Relaxed structures: CuC2N3

In CuC2N3, every Cu atom was replaced by Ag or Au. Each began in the structure of CuC2N3, and the atoms and the lattice relaxed within its symmetry.

AgC2N3 (Cmcm), relaxed in r2SCAN+D3(BJ) (VASP) (doubtful):
{"group": "Cmcm", "cell": {"a": 3.397, "b": 5.892, "c": 16.136}, "sites": [["Ag", "4a", 0, 0, 0], ["C", "8f", 0, 0.2339, 0.1791], ["N", "4c", 0, 0.3329, 0.25], ["N", "8f", 0, 0.1685, 0.1107]]}

AgC2N3 (Cmcm), relaxed in rev-vdW-DF2 (VASP):
{"group": "Cmcm", "cell": {"a": 3.447, "b": 5.93, "c": 16.552}, "sites": [["Ag", "4a", 0, 0, 0], ["C", "8f", 0, 0.1927, 0.6803], ["N", "4c", 0, 0.2895, 0.75], ["N", "8f", 0, 0.1285, 0.6132]]}

AgC2N3 (Cmcm), relaxed in HSE06+D3 (VASP):
{"group": "Cmcm", "cell": {"a": 3.617, "b": 6.355, "c": 16.137}, "sites": [["Ag", "4a", 0, 0, 0], ["C", "8f", 0, 0.2134, 0.1793], ["N", "4c", 0, 0.3049, 0.25], ["N", "8f", 0, 0.1495, 0.1117]]}

AuC2N3 (Cmcm), relaxed in r2SCAN+D3(BJ) (VASP) (doubtful):
{"group": "Cmcm", "cell": {"a": 3.369, "b": 5.802, "c": 16.715}, "sites": [["Au", "4a", 0, 0, 0], ["C", "8f", 0, 0.1304, 0.681], ["N", "4c", 0, 0.2271, 0.75], ["N", "8f", 0, 0.0695, 0.6146]]}

AuC2N3 (Cmcm), relaxed in HSE06+D3 (VASP):
{"group": "Cmcm", "cell": {"a": 3.557, "b": 6.19, "c": 16.623}, "sites": [["Au", "4a", 0, 0, 0], ["C", "8f", 0, 0.1307, 0.1807], ["N", "4c", 0, 0.2206, 0.25], ["N", "8f", 0, 0.0718, 0.1145]]}
